Relaxed structures: I-43m Li3NbO4(110) on P3221 SiO2(10-11)

2 cells of Li3NbO4(110) on 3 of SiO2(10-11), with [1-11] along [2-1-1-3]; the film is strained by +1.0% and +0.2% in the plane and −0.1% along its normal. The learned potential PET-MAD placed the film on the substrate, for up to three pairs of terminations. DFT then relaxed up to 6 Å on each side of the interface, with the rest of the substrate held and the rest of the film rigid, and the same atoms of each slab alone.

The interface (72 Li, 24 Nb, 204 O and 54 Si atoms), relaxed in r2SCAN+rVV10:
354
Lattice="2.437 6.8404 0 -12.185 6.8404 0 0 0 50.4" pbc="T T F"
O -8.968 6.982 6.576
O -4.094 6.982 6.576
O 0.78 6.982 6.576
O -6.568 5.485 6.723
O -1.694 5.485 6.723
O -9.005 12.325 6.723
Si -7.606 6.693 7.187
Si -2.732 6.693 7.187
Si 2.142 6.693 7.187
O -3.172 3.316 7.308
O -10.483 10.157 7.308
O -5.609 10.157 7.308
Si -6.869 4.304 7.766
Si -1.995 4.304 7.766
Si -9.306 11.144 7.766
O -11.675 7.887 7.921
O -6.801 7.887 7.921
O -1.927 7.887 7.921
Si -4.204 2.579 8.314
Si 0.67 2.579 8.314
O -5.615 3.442 8.331
O -0.741 3.442 8.331
Si -6.641 9.419 8.314
O -8.052 10.282 8.331
O -7.765 5.482 8.765
O -2.891 5.482 8.765
O -10.202 12.323 8.765
O -3.419 2.608 9.763
O -10.73 9.449 9.763
O -5.856 9.449 9.763
O -8.772 7.538 10.134
O -3.898 7.538 10.134
O 0.976 7.538 10.134
Si -8.576 5.924 10.155
Si -3.702 5.924 10.155
Si 1.172 5.924 10.155
O -5.158 5.261 10.357
O -0.284 5.261 10.357
O -7.595 12.101 10.357
Si -2.355 1.904 10.774
Si -9.666 8.745 10.774
Si -4.792 8.745 10.774
O -7.618 5.372 11.331
O -2.744 5.372 11.331
O -10.055 12.213 11.331
O -1.33 3.045 11.352
O -8.641 9.886 11.352
O -3.767 9.886 11.352
Si -6.179 4.657 11.479
Si -1.305 4.657 11.479
Si -8.616 11.497 11.479
O -10.51 8.105 11.989
O -5.636 8.105 11.989
O -0.762 8.105 11.989
O -5.636 5.041 12.947
O -0.762 5.041 12.947
O -8.073 11.881 12.947
Si -11.053 8.488 13.457
Si -6.179 8.488 13.457
Si -1.305 8.488 13.457
O -3.767 3.26 13.584
O 1.107 3.26 13.584
O -6.204 10.1 13.584
O -0.345 1.033 13.652
O -7.656 7.874 13.652
O -2.782 7.874 13.652
Si -4.701 4.455 14.129
Si 0.173 4.455 14.129
Si -7.138 11.295 14.129
O -10.093 7.877 14.606
O -5.219 7.877 14.606
O -0.345 7.877 14.606
O -8.641 5.65 14.674
O -3.767 5.65 14.674
O 1.107 5.65 14.674
Si -8.616 7.262 14.801
Si -3.742 7.262 14.801
Si 1.132 7.262 14.801
O -5.636 3.869 15.31
O -0.762 3.869 15.31
O -8.073 10.709 15.31
O -0.762 0.805 16.269
O -8.073 7.645 16.269
O -3.199 7.645 16.269
Si -6.179 4.253 16.779
Si -1.305 4.253 16.779
Si -8.616 11.093 16.779
O -6.204 5.864 16.905
O -1.33 5.864 16.905
O -8.641 12.705 16.905
O -2.782 3.638 16.974
O -10.093 10.478 16.974
O -5.219 10.478 16.974
Si -12.012 7.059 17.451
Si -7.138 7.059 17.451
Si -2.264 7.059 17.451
O -5.219 3.641 17.927
O -0.345 3.641 17.927
O -7.656 10.481 17.927
O -11.078 8.255 17.995
O -6.204 8.255 17.995
O -1.33 8.255 17.995
Si -3.742 3.026 18.122
Si -11.053 9.866 18.122
Si -6.179 9.866 18.122
O -8.073 6.474 18.632
O -3.199 6.474 18.632
O 1.675 6.474 18.632
O -3.199 3.41 19.59
O -10.51 10.25 19.59
O -5.636 10.25 19.59
Si -8.636 6.677 20.132
Si 1.14 6.726 20.136
Si -3.664 6.834 20.144
O -9.999 5.809 20.173
O -3.782 8.446 20.208
O -0.226 5.887 20.282
O -8.959 8.239 20.398
O -1.606 1.445 20.461
O -5.095 6.191 20.506
Si -2.441 2.772 20.833
Si -9.798 9.531 20.838
Si -4.704 9.629 20.804
O -2.614 6.263 21.238
O -9.96 13.024 21.204
O -6.214 3.982 21.344
O -7.571 6.232 21.278
O -8.78 10.63 21.439
Si -8.559 12.234 21.38
O -1.436 3.868 21.456
Si -1.23 5.469 21.469
Si -6.124 5.571 21.585
O -3.742 2.576 21.773
O -10.973 9.149 21.911
O -5.433 9.007 22.138
O -10.274 5.841 22.726
O -0.599 5.851 22.907
O -5.624 5.772 23.124
Si -3.762 2.477 23.359
Si -10.838 9.455 23.494
O -2.215 2.101 23.636
O 1.322 4.215 23.723
O -2.295 8.075 23.687
Si -5.739 9.276 23.721
O -6.245 10.789 23.835
O -9.392 8.877 23.863
Si -7.215 12.099 24.109
O -4.145 3.83 24.187
Si 0.247 5.335 24.188
O -6.872 8.257 24.216
O -8.459 6.344 24.448
O 0.237 1.911 24.476
Si -5.019 5.205 24.53
Si -8.379 7.934 24.648
O -4.443 8.912 24.742
Si -1.298 1.461 24.77
O 0.943 6.697 24.835
O -3.826 6.283 25.037
Si -3.218 7.805 24.977
O -8.303 12.031 25.224
O -0.626 4.734 25.385
O -6.014 4.967 25.757
Li -2.407 4.528 26.047
O -1.815 2.213 26.139
O -2.147 7.922 26.24
O -8.688 8.088 26.232
Li -7.535 6.051 26.279
Li -0.64 6.269 26.41
Li -4.596 10.049 26.427
Li -0.046 3.138 26.455
O -6.495 9.907 26.573
Li -7.62 11.464 26.701
Li -10.061 7.303 27.416
O -3.971 3.639 27.541
Nb -3.197 2.018 27.595
Li -5.359 5.182 27.641
Nb -7.68 9.084 27.613
O 0.64 1.822 27.711
O -8.979 5.681 27.713
O -1.8 5.467 27.771
Li -3.005 7.047 27.825
O 0.51 6.999 27.824
O -8.886 10.498 27.846
Li -10.13 11.954 27.848
O -6.663 7.187 27.872
O -4.207 8.738 27.862
Nb -0.352 1.038 29.038
O -1.945 2.549 29.036
O -1.69 7.931 29.05
O -6.643 4.625 29.139
Li -3.128 4.623 29.14
O -4.277 6.24 29.145
Li -10.296 9.671 29.099
O 0.641 4.49 29.172
Nb -0.611 5.844 29.163
Nb -7.912 5.995 29.184
Nb -5.187 7.906 29.158
O -8.907 7.985 29.173
Li -3.207 9.795 29.242
O -9.241 13.069 29.172
O -6.652 9.47 29.311
Li -8.014 11.501 29.322
O 0.463 1.833 30.54
O 0.474 7.116 30.471
O -4.166 3.495 30.569
Li -5.375 5.221 30.572
O -1.743 5.344 30.59
O -9.063 5.389 30.565
O -6.741 7.105 30.555
O -4.297 8.685 30.642
Li -10.221 11.983 30.613
O -9.066 10.38 30.681
Li -0.453 3.592 30.806
Li -3.132 6.913 30.814
Li -10.406 6.967 30.759
Li -5.434 10.439 30.766
Nb -3.107 1.969 30.854
Nb -8.003 8.83 30.852
Li -2.961 4.554 32.036
Li -10.485 9.524 32.036
Li -3.174 9.524 32.036
Li -7.835 11.394 32.036
O -1.869 2.689 32.053
O -9.08 7.886 32.051
O -1.769 7.886 32.051
O -6.743 9.529 32.053
Li -0.524 1.135 32.218
O -6.645 4.467 32.204
O 0.666 4.467 32.204
Li -8.05 6.103 32.217
O -4.304 6.108 32.204
Li -0.739 6.103 32.217
Li -5.398 7.975 32.218
O -9.178 12.948 32.204
Nb -5.559 5.408 33.412
Nb 1.752 5.408 33.412
Li -0.657 3.513 33.469
Li -10.272 7.031 33.464
Li -2.961 7.031 33.464
Li -5.531 10.353 33.469
O -6.642 6.929 33.623
O 0.669 6.929 33.623
Li -2.96 1.745 33.654
O 0.667 1.94 33.662
O -4.325 3.666 33.731
O -9.22 5.266 33.662
O -1.908 5.266 33.662
Li -7.834 8.585 33.654
O -4.207 8.78 33.662
O -9.199 10.506 33.731
Li -0.737 1.132 35.078
O -1.913 2.802 35.081
O -6.512 4.443 35.078
Nb -2.824 4.445 35.078
O 0.799 4.443 35.078
O -4.324 6.002 35.079
Li -7.97 6.311 35.079
Li -0.659 6.311 35.079
O -9.179 7.954 35.08
Li -5.611 7.972 35.078
O -1.868 7.954 35.08
Nb -10.429 9.356 35.08
Nb -3.118 9.356 35.08
O -6.787 9.642 35.081
Nb -7.697 11.285 35.078
O -9.198 12.842 35.079
O -4.327 3.667 36.426
O -9.201 10.507 36.426
Li -2.959 1.744 36.503
O 0.669 1.938 36.498
O -9.224 5.266 36.499
O -1.913 5.266 36.499
O -6.642 6.927 36.533
O 0.669 6.927 36.533
Li -7.833 8.584 36.503
O -4.205 8.778 36.498
Li -0.658 3.513 36.688
Nb -5.558 5.409 36.745
Nb 1.753 5.409 36.745
Li -10.274 7.03 36.691
Li -2.963 7.03 36.691
Li -5.532 10.353 36.688
Li -0.524 1.134 37.94
Li -8.048 6.104 37.939
Li -0.737 6.104 37.939
Li -5.398 7.974 37.94
O -6.643 4.466 37.954
O 0.668 4.466 37.954
O -4.306 6.109 37.956
O -9.18 12.949 37.956
O -1.867 2.688 38.107
Li -2.961 4.555 38.121
O -9.082 7.887 38.108
O -1.771 7.887 38.108
Li -10.487 9.523 38.121
O -6.741 9.528 38.107
Li -3.176 9.524 38.121
Li -7.835 11.395 38.121
Nb -3.126 1.991 39.32
Li -10.431 6.959 39.345
Li -3.12 6.959 39.345
Nb -8 8.832 39.32
Li -0.515 3.562 39.362
Li -5.389 10.403 39.362
O 0.523 1.819 39.514
O -4.199 3.522 39.52
Li -5.384 5.17 39.515
O -4.351 8.66 39.514
O -9.073 10.362 39.52
Li -10.258 12.01 39.515
O -9.089 5.36 39.574
O -1.778 5.36 39.574
O -6.786 7.067 39.618
O 0.525 7.067 39.618
Li -3.152 4.59 40.902
Nb -7.966 5.981 40.937
Nb -0.655 5.981 40.937
Li -8.026 11.43 40.902
Nb -0.35 1.037 40.995
O -1.824 2.581 40.967
O -6.74 4.535 41.011
O 0.571 4.535 41.011
O -4.303 6.223 40.971
O -8.934 7.915 40.989
Nb -5.224 7.878 40.995
O -1.623 7.915 40.989
O -6.698 9.421 40.967
Li -10.336 9.704 41.018
Li -3.025 9.704 41.018
O -9.178 13.063 40.971
Li -5.306 5.108 42.114
Li -10.18 11.949 42.114
O 0.627 1.886 42.281
O -6.709 7.068 42.338
O 0.602 7.068 42.338
O -4.247 8.726 42.281
Li -0.543 3.445 42.403
O -4.1 3.681 42.445
O -9.004 5.492 42.443
O -1.693 5.492 42.443
Li -5.417 10.285 42.403
O -8.974 10.522 42.445
Li -10.172 7.34 42.461
Li -2.861 7.34 42.461
Nb -3.04 2.114 42.743
Nb -7.914 8.955 42.743
Li -2.785 4.542 43.56
Li -7.659 11.382 43.56
Li -7.893 6.409 43.694
Li -0.582 6.409 43.694
O -1.817 2.979 43.781
O -8.915 7.895 43.844
O -1.604 7.895 43.844
O -6.691 9.82 43.781

The strained slab of I-43m Li3NbO4(110) alone (72 Li, 24 Nb and 96 O atoms), relaxed in r2SCAN+rVV10:
192
Lattice="2.437 6.8404 0 -12.185 6.8404 0 0 0 30.72" pbc="T T F"
O -8.932 7.889 6.595
O -1.62 7.891 6.595
O -1.829 2.955 6.661
Li -7.902 6.4 6.717
Li -0.59 6.402 6.716
O -6.704 9.793 6.661
Li -2.79 4.526 6.863
Li -7.664 11.365 6.864
Nb -3.059 2.102 7.7
Nb -7.934 8.941 7.7
Li -0.538 3.45 8.008
O -4.109 3.674 7.991
O -9.011 5.483 7.992
O -1.701 5.485 7.991
Li -10.191 7.299 7.973
Li -2.879 7.3 7.972
Li -5.413 10.29 8.008
O -8.983 10.513 7.991
O 0.62 1.885 8.15
O -6.718 7.063 8.095
O 0.593 7.064 8.095
O -4.254 8.725 8.15
Li -5.319 5.115 8.297
Li -10.193 11.955 8.297
Nb -0.36 1.038 9.43
O -6.742 4.535 9.428
O 0.568 4.536 9.427
O -8.943 7.91 9.445
Nb -5.234 7.878 9.43
O -1.632 7.911 9.445
Li -10.353 9.69 9.419
Li -3.042 9.691 9.419
O -1.829 2.577 9.472
Li -3.153 4.588 9.52
Nb -7.966 5.981 9.496
Nb -0.656 5.982 9.495
O -4.316 6.219 9.459
O -6.703 9.417 9.472
Li -8.027 11.427 9.52
O -9.189 13.059 9.459
O -6.788 7.06 10.817
O 0.523 7.061 10.816
O 0.518 1.809 10.916
O -4.198 3.517 10.912
Li -5.386 5.167 10.914
O -9.09 5.359 10.859
O -1.779 5.36 10.859
O -4.356 8.65 10.916
O -9.072 10.357 10.912
Li -10.26 12.008 10.914
Nb -3.126 1.988 11.117
Li -0.518 3.567 11.06
Li -10.439 6.954 11.082
Li -3.128 6.954 11.082
Nb -8 8.829 11.117
Li -5.391 10.407 11.061
O -1.872 2.685 12.333
Li -2.963 4.551 12.316
O -9.082 7.883 12.331
O -1.771 7.883 12.331
Li -10.487 9.52 12.316
O -6.745 9.526 12.333
Li -3.176 9.52 12.316
Li -7.837 11.391 12.316
Li -0.527 1.131 12.498
O -6.648 4.463 12.484
O 0.663 4.463 12.484
Li -8.052 6.1 12.497
O -4.306 6.104 12.484
Li -0.741 6.1 12.497
Li -5.401 7.972 12.498
O -9.18 12.945 12.484
Li -0.66 3.509 13.749
Nb -5.561 5.405 13.692
Nb 1.75 5.405 13.692
Li -10.275 7.028 13.744
Li -2.963 7.028 13.744
Li -5.534 10.35 13.749
Li -2.962 1.742 13.933
O 0.665 1.936 13.942
O -9.222 5.263 13.941
O -1.911 5.263 13.941
O -6.644 6.926 13.903
O 0.667 6.926 13.903
Li -7.836 8.582 13.933
O -4.209 8.777 13.942
O -4.327 3.662 14.011
O -9.201 10.502 14.011
Li -0.74 1.128 15.358
O -1.915 2.798 15.361
O -6.514 4.44 15.358
Nb -2.826 4.441 15.358
O 0.797 4.44 15.358
O -4.327 5.998 15.359
Li -7.972 6.308 15.359
Li -0.661 6.308 15.359
O -9.181 7.95 15.36
Li -5.614 7.969 15.358
O -1.87 7.95 15.36
Nb -10.431 9.352 15.359
Nb -3.12 9.352 15.359
O -6.789 9.639 15.361
Nb -7.7 11.282 15.358
O -9.2 12.838 15.359
O -4.329 3.663 16.706
O -9.203 10.504 16.706
Li -2.961 1.74 16.783
O 0.667 1.934 16.778
O -9.226 5.262 16.779
O -1.915 5.262 16.779
O -6.645 6.924 16.812
O 0.666 6.924 16.812
Li -7.835 8.581 16.783
O -4.207 8.775 16.778
Li -0.66 3.509 16.968
Nb -5.56 5.405 17.025
Nb 1.751 5.405 17.025
Li -10.276 7.027 16.971
Li -2.965 7.027 16.971
Li -5.534 10.35 16.968
Li -0.526 1.13 18.22
O -6.645 4.463 18.234
O 0.666 4.463 18.234
Li -8.05 6.1 18.219
O -4.309 6.106 18.236
Li -0.739 6.1 18.219
Li -5.4 7.971 18.22
O -9.182 12.946 18.236
O -1.869 2.684 18.387
Li -2.964 4.552 18.401
O -9.085 7.883 18.388
O -1.774 7.883 18.388
Li -10.489 9.52 18.401
O -6.743 9.525 18.387
Li -3.178 9.52 18.401
Li -7.838 11.392 18.401
Nb -3.128 1.988 19.6
Li -0.518 3.559 19.642
Li -10.434 6.955 19.625
Li -3.123 6.955 19.625
Nb -8.002 8.828 19.6
Li -5.392 10.399 19.642
O 0.521 1.816 19.794
O -4.201 3.518 19.8
Li -5.387 5.167 19.795
O -4.353 8.656 19.794
O -9.075 10.359 19.8
Li -10.261 12.007 19.795
O -9.091 5.357 19.854
O -1.78 5.357 19.854
O -6.788 7.063 19.898
O 0.523 7.063 19.898
O -1.827 2.577 21.247
Li -3.154 4.586 21.182
Nb -7.968 5.978 21.217
Nb -0.657 5.978 21.217
O -6.701 9.418 21.247
Li -8.028 11.427 21.182
Nb -0.353 1.034 21.275
O -6.743 4.532 21.291
O 0.568 4.532 21.291
O -4.306 6.22 21.251
O -8.936 7.911 21.269
Nb -5.227 7.874 21.275
O -1.625 7.911 21.269
Li -10.338 9.701 21.298
Li -3.027 9.701 21.298
O -9.18 13.06 21.251
Li -5.309 5.105 22.394
Li -10.183 11.945 22.394
O 0.624 1.883 22.56
O -6.711 7.064 22.618
O 0.6 7.064 22.618
O -4.25 8.723 22.56
Li -0.545 3.441 22.683
O -4.102 3.678 22.725
O -9.007 5.488 22.723
O -1.696 5.488 22.723
Li -10.175 7.337 22.741
Li -2.864 7.337 22.741
Li -5.419 10.282 22.683
O -8.976 10.518 22.725
Nb -3.042 2.111 23.023
Nb -7.916 8.951 23.023
Li -2.787 4.538 23.84
Li -7.661 11.378 23.84
Li -7.895 6.406 23.974
Li -0.584 6.406 23.974
O -1.819 2.976 24.061
O -8.917 7.892 24.124
O -1.606 7.892 24.124
O -6.693 9.816 24.061

The interface (72 Li, 24 Nb, 204 O and 54 Si atoms), relaxed in r2SCAN+rVV10:
354
Lattice="2.437 6.8404 0 -12.185 6.8404 0 0 0 51.84" pbc="T T F"
O -0.618 2.595 6.779
O -7.929 9.435 6.779
O -3.055 9.435 6.779
Si -1.241 3.105 8.072
Si -8.552 9.945 8.072
Si -3.678 9.945 8.072
O -6.097 4.836 8.271
O -1.223 4.836 8.271
O -8.534 11.677 8.271
O -2.802 2.795 8.459
O -10.113 9.635 8.459
O -5.239 9.635 8.459
Si -6.719 5.871 9.234
Si -1.845 5.871 9.234
Si -9.156 12.712 9.234
O -11.034 7.322 9.33
O -6.16 7.322 9.33
O -1.286 7.322 9.33
Si -3.779 2.146 9.521
O -0.416 2.668 9.467
Si -11.091 8.986 9.521
Si -6.216 8.986 9.521
O -7.727 9.509 9.467
O -2.853 9.509 9.467
O -8.015 5.514 10.076
O -3.141 5.514 10.076
O 1.733 5.514 10.076
O -3.243 2.411 11.028
O -10.554 9.251 11.028
O -5.68 9.251 11.028
O -5.261 5.304 11.646
O -0.387 5.304 11.646
Si -8.625 5.906 11.55
Si -3.751 5.906 11.55
Si 1.123 5.906 11.55
O -7.698 12.145 11.646
O -8.641 7.499 11.653
O -3.767 7.499 11.653
O 1.107 7.499 11.653
Si -2.279 1.862 12.18
Si -9.59 8.702 12.18
Si -4.716 8.702 12.18
O -1.33 3.045 12.725
O -7.673 5.252 12.666
O -2.799 5.252 12.666
O -8.641 9.886 12.725
O -3.767 9.886 12.725
O -10.11 12.092 12.666
Si -6.179 4.657 12.851
Si -1.305 4.657 12.851
Si -8.616 11.497 12.851
O -10.51 8.105 13.361
O -5.636 8.105 13.361
O -0.762 8.105 13.361
O -5.636 5.041 14.32
O -0.762 5.041 14.32
O -8.073 11.881 14.32
Si -11.053 8.488 14.83
Si -6.179 8.488 14.83
Si -1.305 8.488 14.83
O -0.345 1.033 15.025
O -3.767 3.26 14.956
O 1.107 3.26 14.956
O -7.656 7.874 15.025
O -2.782 7.874 15.025
O -6.204 10.1 14.956
Si -4.701 4.455 15.501
Si 0.173 4.455 15.501
Si -7.138 11.295 15.501
O -8.641 5.65 16.046
O -3.767 5.65 16.046
O 1.107 5.65 16.046
O -10.093 7.877 15.978
O -5.219 7.877 15.978
O -0.345 7.877 15.978
Si -8.616 7.262 16.173
Si -3.742 7.262 16.173
Si 1.132 7.262 16.173
O -5.636 3.869 16.683
O -0.762 3.869 16.683
O -8.073 10.709 16.683
O -0.762 0.805 17.641
O -8.073 7.645 17.641
O -3.199 7.645 17.641
Si -6.179 4.253 18.151
Si -1.305 4.253 18.151
Si -8.616 11.093 18.151
O -2.782 3.638 18.346
O -6.204 5.864 18.278
O -1.33 5.864 18.278
O -10.093 10.478 18.346
O -5.219 10.478 18.346
O -8.641 12.705 18.278
Si -12.012 7.059 18.823
Si -7.138 7.059 18.823
Si -2.264 7.059 18.823
O -5.219 3.641 19.3
O -0.345 3.641 19.3
O -7.656 10.481 19.3
O -11.078 8.255 19.368
O -6.204 8.255 19.368
O -1.33 8.255 19.368
Si -3.742 3.026 19.495
Si -11.053 9.866 19.495
Si -6.179 9.866 19.495
O -8.073 6.474 20.005
O -3.199 6.474 20.005
O 1.675 6.474 20.005
O -3.199 3.41 20.963
O -10.51 10.25 20.963
O -5.636 10.25 20.963
Si -8.598 6.963 21.434
Si -3.7 6.898 21.481
Si 1.188 6.961 21.509
O -3.635 8.517 21.511
O -8.433 8.555 21.482
O -1.24 1.73 21.557
O -10.069 6.376 21.551
O -5.258 6.478 21.802
O -0.296 6.573 22
Si -9.427 9.733 22.032
Si -2.107 2.99 22.086
Si -4.59 9.69 22.058
O -1.055 4.188 22.224
O -6.12 4.119 22.468
O -8.506 10.949 22.541
O -2.798 6.189 22.598
O 2.19 6.303 22.602
Si -8.527 12.547 22.727
O -7.754 6.296 22.83
Si -1.291 5.641 22.88
Si -6.122 5.658 22.877
O -10.271 9.024 23.161
O -5.427 9.124 23.301
O -2.928 2.879 23.468
O -10.163 6.068 24.098
O -0.244 1.85 24.4
O -5.837 5.812 24.431
O -1.141 5.515 24.474
Si -8.617 5.954 24.516
Si -10.987 9.4 24.566
O -5.693 11.301 24.711
O 1.058 4.159 24.765
Si -5.791 9.675 24.785
O -2.235 8.545 24.888
Si -3.46 2.752 24.985
O -7.31 9.288 25.048
O -3.686 6.593 25.424
O 0.887 6.662 25.445
Si 0.11 5.263 25.513
O -8.186 6.974 25.641
O -9.879 8.915 25.61
O -4.138 4.084 25.652
Si -4.848 5.552 25.718
Si -0.976 1.285 25.766
O -4.699 9.038 25.779
O -2.291 2.28 25.983
Si -3.349 8.064 25.956
Si -8.381 8.592 26.066
O 0.124 1.429 26.856
O -0.293 4.757 26.998
O -5.501 5.7 27.177
O -3.043 8.117 27.494
O -8.198 9.134 27.527
O -5.53 10.997 27.608
Li 0.054 2.884 27.794
Li -4.509 9.35 27.817
Li -9.092 10.971 27.821
O -10.061 12.68 27.78
Li -4.236 4.272 27.875
Li -11.728 7.393 28.463
Nb -6.875 5.026 28.714
Li -6.897 10.046 28.653
Nb 0.763 5.28 28.754
Li -4.202 7.001 28.759
O -10.699 10.38 28.934
O -5.63 3.601 28.983
Li -9.161 8.556 29.042
Li -2.102 8.6 29.041
O -3.053 5.08 29.05
O -7.948 6.697 29.087
O -0.608 6.788 29.141
O -5.573 8.459 29.079
O -7.902 11.704 29.104
O -0.863 1.903 29.2
Li -1.967 3.491 29.321
O -10.416 7.567 30.218
Nb -9.521 5.907 30.349
Li 0.611 2.511 30.41
O -0.679 4.463 30.42
O -5.745 5.979 30.433
Nb -2.154 5.976 30.435
O -3.075 7.617 30.41
Nb -6.684 7.852 30.435
O -5.473 11.231 30.373
Nb -1.91 1.109 30.498
O -3.188 2.496 30.48
Li -4.413 4.199 30.492
O 1.54 6.03 30.474
O -7.997 9.212 30.467
Li -4.275 9.339 30.469
Li -9.135 10.87 30.511
O -8.003 6.696 31.76
O -0.697 6.744 31.823
Li -9.331 8.586 31.841
O -7.963 11.997 31.843
O -0.827 1.633 31.937
O -5.689 3.49 31.901
O -3.085 5.172 31.864
O -5.671 8.466 31.892
Li -2.091 8.692 31.869
O -10.558 10.328 31.869
Li -11.68 6.869 32.02
Li -4.34 6.88 32.039
Li -2.084 3.403 32.129
Nb -6.78 5.019 32.106
Nb 0.53 5.001 32.107
Li -6.94 10.172 32.063
Li 0.381 2.432 33.301
Li -4.281 4.303 33.3
O -0.711 4.297 33.317
O -5.685 5.94 33.315
O 1.626 5.94 33.315
Li -4.494 9.273 33.301
Li -9.155 11.143 33.3
O -5.585 11.138 33.317
O -3.246 2.519 33.469
Li -9.367 5.851 33.482
Li -2.056 5.851 33.482
O -10.461 7.719 33.468
Li -6.715 7.723 33.482
O -3.15 7.719 33.468
Li 0.596 7.723 33.482
O -8.12 9.36 33.469
Li -1.923 3.473 34.734
Li -11.804 6.795 34.729
Li -4.493 6.795 34.729
Nb -9.206 8.418 34.677
Nb -1.895 8.418 34.677
Li -6.797 10.314 34.734
O -0.672 1.72 34.926
O -3.247 5.047 34.926
Li -6.931 5.241 34.918
Li 0.38 5.241 34.918
O -8.123 6.897 34.888
O -0.812 6.897 34.888
O -5.546 8.56 34.926
O -8.121 11.887 34.926
O -5.566 3.321 34.996
O -10.44 10.161 34.996
O -3.38 2.543 36.343
Nb 0.243 2.541 36.342
O -0.668 4.184 36.346
Nb -4.337 4.471 36.344
Li -9.154 5.854 36.342
O -5.586 5.873 36.344
Li -1.843 5.854 36.342
O 1.725 5.873 36.344
Li -6.796 7.515 36.343
Li 0.515 7.515 36.343
O -10.441 7.825 36.344
O -3.13 7.825 36.344
O -8.254 9.383 36.343
Nb -4.631 9.382 36.342
O -5.542 11.025 36.346
Nb -9.21 11.311 36.344
O -5.565 3.32 37.69
O -10.439 10.16 37.69
O -0.667 1.72 37.764
O -3.249 5.048 37.763
Li -6.932 5.242 37.767
Li 0.379 5.242 37.767
O -8.123 6.899 37.797
O -0.812 6.899 37.797
O -5.541 8.561 37.764
O -8.123 11.889 37.763
Li -1.922 3.474 37.953
Li -11.803 6.796 37.956
Li -4.492 6.796 37.956
Nb -9.208 8.418 38.01
Nb -1.897 8.418 38.01
Li -6.796 10.314 37.953
O -3.248 2.52 39.218
Li -9.368 5.852 39.204
Li -2.057 5.852 39.204
O -10.459 7.718 39.221
Li -6.718 7.723 39.203
O -3.148 7.718 39.221
Li 0.593 7.723 39.203
O -8.122 9.36 39.218
Li 0.381 2.431 39.385
Li -4.278 4.303 39.385
O -0.713 4.298 39.372
O -5.683 5.94 39.372
O 1.628 5.94 39.372
Li -4.493 9.271 39.385
Li -9.152 11.143 39.385
O -5.587 11.139 39.372
Li -2.054 3.384 40.601
Nb -6.773 5.003 40.586
Nb 0.538 5.003 40.586
Li -11.678 6.886 40.61
Li -4.367 6.886 40.61
Li -6.928 10.224 40.601
O -0.831 1.626 40.793
O -5.686 3.476 40.805
O -3.101 5.159 40.797
O -5.705 8.466 40.793
Li -9.372 8.655 40.789
Li -2.06 8.655 40.789
O -10.56 10.316 40.805
O -7.975 11.999 40.797
O -8.004 6.74 40.881
O -0.693 6.74 40.881
Li 0.566 2.493 42.225
Li -4.397 4.148 42.219
O -0.701 4.406 42.242
Nb -9.499 5.949 42.238
Nb -2.188 5.949 42.238
O -5.792 5.968 42.239
O 1.519 5.968 42.239
Nb -6.761 7.879 42.233
Nb 0.55 7.879 42.233
Li -4.308 9.333 42.225
Li -9.271 10.989 42.219
O -5.575 11.247 42.242
O -3.14 2.462 42.279
O -10.433 7.602 42.283
O -3.122 7.602 42.283
O -8.014 9.303 42.279
Li -9.438 8.758 43.405
Li -2.127 8.758 43.405
O -0.738 1.634 43.571
Li -1.849 3.506 43.61
O -3.137 5.071 43.575
O -8.002 6.737 43.554
O -0.691 6.737 43.554
Li -11.862 6.752 43.598
Li -4.551 6.752 43.598
O -5.612 8.474 43.571
Li -6.723 10.346 43.61
O -8.011 11.911 43.575
O -5.665 3.451 43.834
O -10.539 10.291 43.834
Nb -6.833 5.097 44.062
Nb 0.478 5.097 44.062
Li -4.344 4.517 44.848
Li -9.218 11.358 44.848
Li 0.195 2.56 44.853
Li -4.679 9.401 44.853
O -0.704 4.157 45.078
O -5.547 5.899 45.074
O 1.764 5.899 45.074
O -5.578 10.997 45.078
